Relaxed structures from a DFT study of these cases:
- N on Si's site with added H near the interface of Al2O3 on Si(001)
- N on Si's site near the interface of Al2O3 on Si(001)

They can include metastable forms and reference structures, such as a clean host or a free molecule. Learned potentials proposed many of the starting structures, and made any amorphous part.

A periodic cell (Al54H5NO93Si103, charge +2), relaxed in r2SCAN:
256
Lattice="10.8885 0 0 0 10.8885 0 0.0498 0.3116 31.9149" pbc="T T T"
O 1.463 4.245 0.044
O 4.038 7.097 0.12
Si 8.369 2.573 0.544
Si 0.241 5.287 0.522
Si 5.108 5.919 0.523
Si 6.011 10.423 0.49
Si 7.748 8.757 0.63
Si 10.698 0.434 0.671
Si 2.574 3.184 0.685
Si 3.039 8.258 0.711
Si 1.388 6.954 1.809
Si 6.814 6.969 1.829
Si 6.873 1.329 1.852
Si 1.44 1.544 1.946
Si 9.569 4.157 1.875
Si 9.501 9.69 1.881
Si 4.113 4.336 1.981
Si 4.318 9.678 1.999
Si 2.85 0.157 3.227
Si 5.524 2.838 3.151
Si 8.213 5.587 3.155
Si 0.043 8.311 3.17
Si 0.018 2.847 3.313
Si 2.718 5.656 3.311
Si 8.222 0.128 3.351
Si 5.555 8.266 3.364
Si 6.873 4.212 4.543
Si 1.434 9.668 4.544
Si 4.17 1.53 4.597
Si 1.401 4.23 4.638
Si 9.572 6.948 4.554
Si 9.594 1.49 4.687
Si 4.129 6.948 4.67
Si 6.898 9.624 4.71
Si 0.103 0.119 5.971
Si 5.514 0.157 5.982
Si 2.788 2.868 5.972
Si 8.208 2.879 5.973
Si 0.033 5.601 5.961
Si 5.51 5.553 5.956
Si 2.772 8.338 5.971
Si 8.264 8.264 6.019
Si 4.159 4.21 7.33
Si 9.594 4.22 7.331
Si 1.432 6.943 7.313
Si 4.153 9.664 7.334
Si 9.626 9.661 7.328
Si 1.458 1.481 7.351
Si 6.871 1.513 7.351
Si 6.876 6.893 7.353
Si 2.842 0.145 8.727
Si 8.257 0.139 8.681
Si 0.06 2.848 8.689
Si 5.505 2.87 8.711
Si 8.22 5.526 8.728
Si 2.8 5.583 8.678
Si 0.084 8.314 8.676
Si 5.516 8.299 8.691
Si 1.451 4.198 10.024
Si 9.639 6.918 9.992
Si 1.48 9.617 10.033
Si 6.9 9.672 10.04
Si 4.217 1.495 10.103
Si 9.585 1.491 10.082
Si 6.875 4.158 10.123
Si 4.186 6.908 10.056
Si 0.121 0.146 11.389
Si 2.789 2.834 11.403
Si 0.084 5.582 11.358
Si 2.814 8.266 11.407
Si 8.223 8.252 11.369
Si 5.626 0.163 11.482
Si 8.208 2.783 11.536
Si 5.568 5.59 11.458
Si 9.831 9.409 12.521
Si 4.2 4.159 12.718
Si 9.547 4.302 12.699
Si 1.453 6.879 12.741
Si 4.19 9.683 12.674
Si 1.421 1.507 12.803
Si 6.929 6.968 12.857
Si 6.889 1.462 13.107
Si 10.767 2.874 14.019
Si 2.85 5.495 14.035
H 8.466 10.739 13.978
Si 0.072 8.233 14.141
Si 5.604 8.505 14.083
Si 2.853 10.986 14.063
Si 8.286 5.583 14.233
Si 5.431 2.902 14.3
N 7.866 0.499 14.52
Si 4.158 7.053 15.237
Si 1.36 4.168 15.34
Si 9.261 1.598 15.44
Si 1.415 9.699 15.367
Si 3.988 1.491 15.605
Si 6.816 4.309 15.618
Si 9.622 6.978 15.641
Si 6.849 9.97 15.616
Si 0.231 0.535 16.378
Si 1.98 2.252 16.565
Si 5.732 6.117 16.649
Si 2.664 8.175 16.617
Si 0.506 5.823 16.732
Si 8.101 8.329 16.909
O 6.842 7.277 17.046
Si 5.516 0.526 17.142
Si 7.896 2.781 17.081
O 1.597 7.006 17.101
O 6.881 1.475 17.534
H 10.784 0.224 17.79
O 3.597 8.738 17.79
H 5.064 5.63 17.867
O 2.09 2.324 18.207
O 0.397 5.059 18.161
O 8.606 8.9 18.309
O 8.377 3.346 18.483
O 5.145 0.393 18.762
O 1.449 10.066 19.218
Al 1.575 0.879 19.323
Al 0.925 3.664 19.281
Al 3.756 8.244 19.446
Al 6.986 0.883 19.469
O 8.747 0.631 19.623
O 2.384 4.661 19.643
O 5.46 7.612 19.57
O 0.29 2.058 19.708
Al 1.118 6.087 19.749
O 5.29 4.739 19.802
O 7.888 5.597 19.847
Al 8.651 9.639 19.929
O 2.236 7.495 19.96
Al 6.219 6.124 20.07
O 10.671 7.269 20.055
Al 7.702 3.767 20.181
O 6.58 2.345 20.299
Al 0.847 8.823 20.335
O 6.902 10.129 20.273
Al 4.373 0.2 20.468
O 0.079 4.777 20.504
O 2.834 1.057 20.554
Al 3.821 4.441 20.599
Al 9.806 1.568 20.68
Al 9.151 6.569 20.705
O 4.274 9.381 20.698
O 10.172 9.677 20.802
Al 6.034 8.691 20.966
O 8.108 8.091 21.058
O 9.089 3.113 21.21
O 4.095 3.041 21.64
O 6.102 6.649 21.787
O 5.269 0.733 21.89
Al 2.68 2.019 22.049
O 6.926 4.073 22.043
O 3.402 5.546 22.008
O 10.599 0.929 22.093
Al 5.834 2.521 22.065
O 1.381 9.243 22.102
O 1.459 3.31 22.205
Al 10.505 4.39 22.167
O 9.079 5.657 22.251
Al 10.622 10.027 22.53
O 6.226 9.148 22.723
Al 4.662 6.484 22.77
O 7.377 1.681 22.896
Al 8.205 8.437 22.869
Al 6.683 10.942 22.907
Al 8.331 3.131 22.998
Al 2.172 4.718 22.988
O 0.716 5.662 23.041
Al 7.236 5.575 23.107
O 9.998 8.313 23.174
O 8.361 10.214 23.237
O 3.984 7.971 23.283
O 2.083 1.054 23.37
Al 2.435 8.79 23.402
O 10.08 3.151 23.509
Al 0.309 1.71 23.662
O 5.301 2.736 23.955
O 5.485 5.562 23.986
Al 10.901 7.016 23.967
O 7.65 7.155 23.955
O 7.944 4.348 24.321
Al 4.989 9.206 24.264
O 10.711 10.824 24.282
O 2.967 4.094 24.405
O 5.775 10.843 24.502
O 1.468 7.882 24.586
O 3.237 9.87 24.601
Al 4.735 4.199 24.701
Al 9.091 10.473 24.851
Al 2.196 0.466 25.103
Al 5.102 1.435 25.088
O 1.015 2.022 25.412
O 10.253 6.159 25.361
Al 8.866 5.068 25.6
Al 7.38 7.679 25.646
O 5.696 8.306 25.645
O 3.471 1.605 25.706
O 8.538 9.039 25.711
Al 2.304 3.166 25.876
O 8.55 0.612 26.194
Al 1.965 8.408 26.241
O 7.714 6.103 26.448
O 1.479 10.202 26.427
O 4.472 4.341 26.477
O 1.845 4.921 26.537
O 5.886 2.028 26.567
O 9.863 4.23 26.822
O 3.455 7.444 26.761
Al 0.272 5.728 26.922
Al 3.385 5.706 27.069
Al 7.354 1.371 27.191
O 0.775 7.503 27.206
Al 5.181 8.118 27.422
Al 8.224 9.747 27.379
Al 4.72 2.862 27.673
O 7.236 8.289 27.693
Al 0.418 10.87 27.711
O 2.727 2.899 27.751
Al 9.672 2.978 28
O 9.948 9.725 27.951
O 7.963 2.644 28.192
Al 7.605 6.587 28.177
O 7.049 10.886 28.227
O 10.618 1.518 28.336
O 5.64 6.538 28.256
O 4.669 9.422 28.395
Al 10.627 8.132 28.506
O 9.42 6.89 28.557
O 0.51 5.213 28.69
O 4.428 1.35 28.774
Al 1.905 4.19 28.897
O 3.308 5.283 28.852
O 1.793 10.936 28.925
Al 2.7 1.538 28.951
O 5.592 3.772 28.956
Al 5.449 10.752 29.12
O 7.949 5.218 29.302
Al 4.996 5.396 29.411
Al 7.274 3.631 29.535
Al 9.802 5.403 29.623
O 9.901 3.506 29.696
O 1.649 2.683 29.915
O 0.56 8.567 29.909
Al 10.851 2.062 30.165
Al 1.402 9.935 30.365
O 5.704 10.919 30.846
O 0.39 0.422 31.029
O 5.52 5.551 31.032
O 7.523 3.157 31.167
O 10.287 6.004 31.179
H 8.225 8.692 31.165
H 3.451 2.879 31.529
O 2.615 9.626 31.512
O 9.781 1.977 31.897

A periodic cell (Al54H5NO93Si103, charge +2), relaxed in r2SCAN:
256
Lattice="10.8885 0 0 0 10.8885 0 0.0498 0.3116 31.9149" pbc="T T T"
O 1.483 4.28 0.017
O 4.054 7.119 0.111
Si 0.256 5.315 0.513
Si 5.121 5.942 0.527
Si 6.019 10.452 0.493
Si 8.382 2.593 0.551
Si 7.757 8.793 0.641
Si 10.708 0.45 0.688
Si 2.587 3.219 0.683
Si 3.057 8.279 0.706
Si 6.882 1.36 1.85
Si 1.397 6.987 1.8
Si 6.824 6.999 1.831
Si 1.452 1.578 1.943
Si 9.585 4.187 1.866
Si 9.505 9.724 1.9
Si 4.122 4.37 1.985
Si 4.325 9.706 1.995
Si 5.539 2.872 3.15
Si 2.864 0.191 3.224
Si 8.231 5.621 3.15
Si 0.057 8.345 3.171
Si 0.033 2.886 3.312
Si 2.726 5.694 3.308
Si 8.227 0.172 3.363
Si 5.562 8.298 3.365
Si 6.883 4.254 4.538
Si 1.441 9.711 4.544
Si 4.18 1.571 4.592
Si 1.403 4.28 4.638
Si 9.579 6.992 4.553
Si 9.598 1.545 4.689
Si 4.126 6.993 4.671
Si 6.897 9.672 4.707
Si 5.52 5.597 5.943
Si 0.11 0.169 5.966
Si 5.512 0.195 5.986
Si 2.801 2.913 5.956
Si 8.225 2.942 5.982
Si 0.045 5.656 5.961
Si 8.27 8.317 6.008
Si 2.771 8.38 5.977
Si 1.466 1.54 7.337
Si 6.879 1.561 7.34
Si 4.161 4.262 7.318
Si 9.588 4.312 7.346
Si 1.419 7.007 7.332
Si 6.87 6.958 7.334
Si 4.136 9.72 7.344
Si 9.631 9.713 7.324
Si 2.814 0.186 8.734
Si 8.262 0.189 8.674
Si 0.083 2.925 8.659
Si 5.513 2.92 8.69
Si 2.808 5.635 8.665
Si 8.232 5.653 8.737
Si 5.505 8.339 8.681
Si 0.076 8.377 8.695
Si 9.613 1.571 10.033
Si 1.447 4.279 10.023
Si 6.887 9.71 10.022
Si 4.207 1.547 10.072
Si 6.865 4.266 10.068
Si 4.16 6.969 10.063
Si 9.584 7.081 10.072
Si 1.423 9.708 10.079
Si 0.069 5.685 11.329
Si 0.078 0.234 11.421
Si 5.628 0.206 11.433
Si 2.807 2.891 11.375
Si 8.245 2.911 11.414
Si 5.559 5.641 11.449
Si 2.79 8.333 11.405
Si 8.212 8.438 11.487
Si 4.239 4.159 12.714
Si 9.573 4.371 12.669
Si 1.371 6.999 12.747
Si 4.183 9.745 12.674
Si 1.447 1.574 12.778
Si 9.503 9.934 12.835
Si 7.072 1.474 12.888
Si 6.913 7.011 12.862
N 8.424 0.416 13.887
Si 10.825 2.957 13.978
Si 2.761 5.468 13.956
Si 5.438 8.388 14.076
Si 10.849 8.403 14.133
Si 2.837 11.017 14.064
Si 8.273 5.595 14.213
Si 5.548 2.828 14.251
H 7.865 10.676 14.483
Si 9.374 1.55 15.21
Si 4.009 6.945 15.213
Si 1.402 4.158 15.352
Si 1.426 9.705 15.395
Si 4.089 1.438 15.586
Si 6.85 4.28 15.618
Si 9.65 6.947 15.604
Si 6.305 9.202 16.133
Si 0.302 0.596 16.342
Si 2.084 2.245 16.573
Si 5.646 6.072 16.591
Si 2.624 8.143 16.642
Si 0.515 5.793 16.74
O 6.614 7.538 16.872
Si 8.258 8.301 16.94
Si 7.851 2.598 17.002
Si 5.428 0.329 17.24
O 1.543 7.01 17.18
O 6.888 1.225 17.477
H 10.74 0.345 17.737
O 3.617 8.671 17.791
H 5.121 5.675 17.904
O 2.13 2.299 18.222
O 0.367 5.011 18.153
O 8.323 3.181 18.409
O 8.698 8.752 18.388
O 5.063 0.411 18.845
O 1.446 10.041 19.2
Al 1.587 0.855 19.324
Al 0.918 3.643 19.285
Al 6.99 0.829 19.471
Al 3.775 8.194 19.459
O 2.373 4.65 19.637
O 5.488 7.569 19.558
O 8.753 0.572 19.653
O 0.294 2.03 19.701
Al 1.12 6.071 19.746
O 5.266 4.716 19.775
O 7.896 5.539 19.813
O 2.247 7.471 19.972
Al 8.667 9.59 19.969
Al 7.719 3.698 20.137
Al 6.225 6.071 20.083
O 10.681 7.248 20.059
O 6.899 10.052 20.208
O 6.582 2.303 20.285
Al 0.862 8.803 20.342
O 0.06 4.766 20.496
Al 4.342 11.046 20.525
O 2.801 1.005 20.603
Al 3.81 4.412 20.596
Al 9.822 1.523 20.687
Al 9.168 6.515 20.697
O 4.285 9.327 20.715
O 10.192 9.649 20.824
Al 6.049 8.643 20.974
O 8.127 8.048 21.073
O 9.09 3.07 21.183
O 4.096 3.005 21.627
O 6.105 6.629 21.784
O 5.288 0.697 21.903
O 6.927 4.046 22.029
O 3.415 5.525 22.006
O 10.617 0.905 22.105
Al 2.662 2.015 22.062
Al 5.839 2.492 22.062
O 1.401 9.226 22.11
O 1.467 3.328 22.172
Al 10.531 4.37 22.172
O 9.08 5.614 22.243
Al 10.64 10.003 22.547
O 6.241 9.129 22.724
Al 4.671 6.46 22.779
O 7.388 1.659 22.891
Al 8.223 8.407 22.883
Al 6.696 10.922 22.93
Al 8.341 3.113 22.978
Al 2.182 4.713 22.994
O 0.724 5.656 23.044
Al 7.245 5.542 23.112
O 10.013 8.292 23.189
O 8.374 10.191 23.236
O 3.996 7.946 23.297
O 2.076 1.065 23.394
Al 2.451 8.773 23.413
O 10.091 3.127 23.493
Al 0.298 1.676 23.695
O 5.303 2.707 23.951
O 5.495 5.527 23.983
Al 10.918 7.003 23.987
O 7.656 7.125 23.957
O 7.957 4.319 24.316
Al 4.998 9.189 24.273
O 10.712 10.802 24.296
O 2.97 4.059 24.396
O 5.792 10.823 24.519
O 1.483 7.872 24.599
O 3.255 9.873 24.587
Al 4.736 4.169 24.704
Al 9.089 10.455 24.859
Al 2.209 0.457 25.122
Al 5.108 1.416 25.101
O 1.012 2.006 25.436
O 10.254 6.142 25.365
Al 8.87 5.045 25.604
O 5.698 8.281 25.646
O 3.478 1.597 25.722
Al 7.381 7.654 25.652
O 8.532 9.022 25.708
Al 2.3 3.162 25.893
O 8.548 0.602 26.186
Al 1.968 8.39 26.263
O 7.712 6.076 26.446
O 1.492 10.186 26.432
O 4.465 4.323 26.477
O 1.849 4.925 26.507
O 5.892 2.023 26.571
O 9.871 4.209 26.82
O 3.458 7.431 26.771
Al 0.277 5.71 26.929
Al 3.381 5.691 27.078
Al 7.36 1.361 27.196
O 0.775 7.487 27.211
Al 5.184 8.101 27.429
Al 8.222 9.73 27.381
Al 4.719 2.851 27.681
O 7.239 8.267 27.687
Al 0.422 10.858 27.719
O 2.717 2.901 27.768
O 9.948 9.71 27.938
Al 9.679 2.964 28.008
O 7.968 2.634 28.196
Al 7.607 6.566 28.177
O 7.052 10.871 28.224
O 10.616 1.502 28.348
O 5.642 6.521 28.254
O 4.679 9.415 28.391
O 9.426 6.87 28.542
Al 10.626 8.12 28.509
O 0.522 5.197 28.689
O 4.425 1.34 28.769
O 3.309 5.273 28.863
O 1.793 10.927 28.928
Al 2.698 1.529 28.963
O 5.593 3.764 28.961
Al 1.91 4.18 28.955
Al 5.451 10.745 29.127
O 7.954 5.206 29.3
Al 4.999 5.39 29.423
Al 7.275 3.621 29.539
Al 9.807 5.393 29.625
O 9.911 3.502 29.696
O 1.65 2.664 29.94
O 0.557 8.569 29.906
Al 10.845 2.053 30.186
Al 1.398 9.934 30.375
O 5.715 10.935 30.843
O 0.387 0.414 31.042
O 5.532 5.562 31.037
O 7.536 3.161 31.167
O 10.299 6.019 31.163
H 8.243 8.732 31.176
H 3.471 2.92 31.526
O 2.637 9.636 31.492
O 9.796 1.992 31.897

A periodic cell (Al54H5NO93Si103, charge -1, net moment 1 μB), relaxed in r2SCAN:
256
Lattice="10.8885 0 0 0 10.8885 0 0.0498 0.3116 31.9149" pbc="T T T"
O 1.453 4.247 0.056
O 4.043 7.108 0.111
Si 8.379 2.595 0.544
Si 0.244 5.305 0.532
Si 5.113 5.931 0.529
Si 6.02 10.442 0.495
Si 7.751 8.772 0.64
Si 10.711 0.46 0.671
Si 2.572 3.194 0.697
Si 3.05 8.268 0.721
Si 6.887 1.349 1.845
Si 1.396 6.97 1.814
Si 6.816 6.982 1.839
Si 9.573 4.176 1.88
Si 9.515 9.707 1.874
Si 1.444 1.557 1.962
Si 4.12 4.347 1.98
Si 4.327 9.689 2.003
Si 2.858 0.166 3.24
Si 5.532 2.85 3.156
Si 8.217 5.602 3.169
Si 0.051 8.327 3.179
Si 8.236 0.146 3.347
Si 0.023 2.868 3.325
Si 2.727 5.668 3.315
Si 5.56 8.279 3.378
Si 4.176 1.548 4.606
Si 6.874 4.225 4.553
Si 1.403 4.256 4.65
Si 9.575 6.969 4.568
Si 1.439 9.682 4.562
Si 9.597 1.505 4.691
Si 4.126 6.965 4.682
Si 6.907 9.654 4.706
Si 0.11 0.14 5.986
Si 5.516 0.167 5.993
Si 2.794 2.886 5.978
Si 8.213 2.889 5.98
Si 0.04 5.621 5.978
Si 5.514 5.57 5.965
Si 2.771 8.346 5.994
Si 8.269 8.3 6.022
Si 4.156 4.231 7.343
Si 9.582 4.238 7.336
Si 6.869 6.939 7.347
Si 1.468 1.503 7.367
Si 6.872 1.526 7.367
Si 1.416 6.974 7.351
Si 4.148 9.69 7.352
Si 9.634 9.684 7.352
Si 8.254 0.149 8.707
Si 0.057 2.862 8.693
Si 5.503 2.885 8.722
Si 2.797 5.598 8.692
Si 8.234 5.59 8.7
Si 0.085 8.345 8.723
Si 5.504 8.316 8.712
Si 2.838 0.152 8.752
Si 1.426 4.228 10.035
Si 9.589 6.979 10.032
Si 4.224 1.498 10.127
Si 9.593 1.51 10.099
Si 6.864 4.256 10.069
Si 4.145 6.947 10.089
Si 1.448 9.685 10.101
Si 6.894 9.671 10.071
Si 2.759 2.833 11.391
Si 8.219 2.914 11.427
Si 0.085 5.65 11.358
Si 8.22 8.281 11.432
Si 0.059 0.129 11.468
Si 5.681 0.2 11.512
Si 5.538 5.613 11.462
Si 2.794 8.309 11.463
Si 4.146 4.174 12.699
Si 9.571 4.352 12.686
Si 4.235 9.695 12.716
Si 1.402 1.519 12.817
Si 1.385 6.942 12.819
Si 9.605 9.585 12.761
Si 6.886 6.972 12.886
Si 7.023 1.612 12.985
Si 10.845 2.986 14.031
Si 2.803 5.494 14.026
Si 2.829 10.958 14.067
N 8.191 0.988 14.154
Si 5.384 2.824 14.174
Si 8.239 5.544 14.233
Si 10.821 8.232 14.216
Si 5.523 8.411 14.181
H 7.793 0.143 14.62
Si 9.332 1.721 15.314
Si 4.084 6.989 15.262
Si 1.426 4.175 15.383
Si 1.374 9.664 15.374
Si 6.766 4.146 15.507
Si 4.07 1.396 15.586
Si 9.502 6.891 15.752
Si 6.691 9.549 15.885
Si 0.252 0.584 16.304
Si 2.069 2.209 16.54
Si 5.549 5.78 16.586
Si 2.603 8.139 16.647
Si 0.472 5.774 16.779
Si 7.867 2.681 17.035
Si 5.554 0.298 17.138
Si 7.817 7.976 17.146
O 1.508 7.005 17.182
O 6.904 1.334 17.536
O 6.733 6.618 17.545
H 4.687 5.16 17.62
H 10.78 0.319 17.726
O 3.517 8.716 17.829
O 2.16 2.282 18.205
O 0.423 4.999 18.227
O 8.185 3.352 18.449
O 8.381 8.588 18.535
O 5.167 0.332 18.797
Al 1.117 3.601 19.246
O 1.43 10.028 19.246
Al 1.611 0.836 19.317
Al 6.971 0.867 19.433
Al 6.366 6.205 19.374
O 2.578 4.661 19.519
Al 3.727 8.267 19.481
O 8.739 0.588 19.62
O 5.414 7.636 19.561
O 0.337 2.045 19.684
O 5.552 4.722 19.726
Al 1.182 6.038 19.737
O 7.975 5.651 19.808
O 2.24 7.47 20.008
Al 8.591 9.627 19.994
Al 7.527 3.828 20.136
O 10.695 7.187 20.091
O 6.556 2.282 20.338
Al 0.837 8.773 20.344
O 6.857 10.156 20.423
O 2.908 1.001 20.52
Al 4.009 4.468 20.501
Al 4.453 11.014 20.473
Al 9.799 1.621 20.612
O 0.397 4.647 20.608
Al 9.099 6.683 20.692
O 4.268 9.328 20.793
O 10.156 9.62 20.808
O 9.041 3.168 21.122
O 8.089 8.138 21.148
Al 6.047 8.548 21.064
O 4.171 3.065 21.56
O 6.104 6.723 21.775
O 3.437 5.504 21.941
O 5.168 0.746 21.988
O 10.596 0.944 22.032
O 6.909 4.083 22.032
Al 2.906 1.883 22.059
Al 5.849 2.508 22.065
Al 10.42 4.48 22.114
O 1.379 9.215 22.097
O 9.085 5.721 22.203
O 1.598 3.075 22.39
Al 10.65 10.047 22.51
Al 4.662 6.493 22.707
O 6.233 9.144 22.811
O 7.359 1.688 22.905
Al 8.323 3.147 22.936
Al 2.196 4.649 22.912
Al 8.22 8.47 22.937
Al 6.668 10.935 22.911
O 0.736 5.611 23.039
Al 7.198 5.629 23.036
O 10.009 8.321 23.196
O 2.208 0.864 23.314
O 3.978 7.964 23.293
O 8.372 10.248 23.269
Al 0.47 1.855 23.445
O 10.084 3.2 23.392
Al 2.434 8.785 23.398
Al 10.923 6.999 23.932
O 5.268 2.75 23.952
O 5.488 5.593 23.955
O 7.687 7.15 23.981
O 10.794 10.812 24.243
O 7.954 4.377 24.272
Al 4.994 9.179 24.292
O 2.993 4.186 24.411
O 5.738 10.841 24.526
O 1.474 7.849 24.565
Al 4.756 4.239 24.683
O 3.192 9.746 24.761
Al 9.172 10.505 24.843
Al 2.122 0.453 25.067
Al 5.068 1.44 25.078
O 1.044 2.089 25.25
O 10.264 6.169 25.343
Al 8.869 5.084 25.562
O 3.437 1.589 25.68
Al 7.414 7.692 25.654
O 5.727 8.301 25.669
O 8.566 9.069 25.709
Al 2.326 3.175 25.812
O 8.589 0.634 26.192
Al 2.026 8.475 26.169
O 1.433 10.25 26.442
O 5.882 2.039 26.549
O 4.511 4.37 26.468
O 7.737 6.113 26.456
O 1.857 4.914 26.573
O 9.87 4.242 26.795
O 3.483 7.459 26.762
Al 0.285 5.769 26.897
Al 3.408 5.725 27.042
Al 7.364 1.392 27.159
O 0.814 7.545 27.165
Al 5.197 8.13 27.428
Al 8.242 9.773 27.368
O 2.76 2.902 27.707
Al 4.741 2.891 27.663
O 7.269 8.311 27.699
Al 0.417 10.883 27.747
Al 9.677 3.001 27.981
O 9.948 9.745 27.974
O 7.968 2.666 28.171
Al 7.632 6.611 28.177
O 7.06 10.913 28.207
O 10.629 1.546 28.328
O 5.672 6.564 28.272
O 4.694 9.441 28.399
O 9.451 6.914 28.541
Al 10.666 8.151 28.474
O 0.516 5.252 28.669
O 4.449 1.377 28.773
Al 1.915 4.218 28.799
O 3.331 5.297 28.826
Al 2.719 1.568 28.933
O 5.615 3.797 28.948
O 1.815 10.967 28.932
Al 5.469 10.777 29.119
O 7.973 5.246 29.302
Al 5.009 5.416 29.409
Al 7.298 3.656 29.526
Al 9.827 5.431 29.616
O 9.91 3.534 29.675
O 1.659 2.731 29.862
O 0.596 8.599 29.877
Al 10.872 2.105 30.164
Al 1.425 9.963 30.37
O 5.725 10.938 30.841
O 0.416 0.457 31.023
O 5.526 5.566 31.032
O 7.544 3.176 31.152
O 10.308 6.026 31.171
H 8.215 8.705 31.169
H 3.426 2.879 31.526
O 2.631 9.636 31.513
O 9.8 2.006 31.88
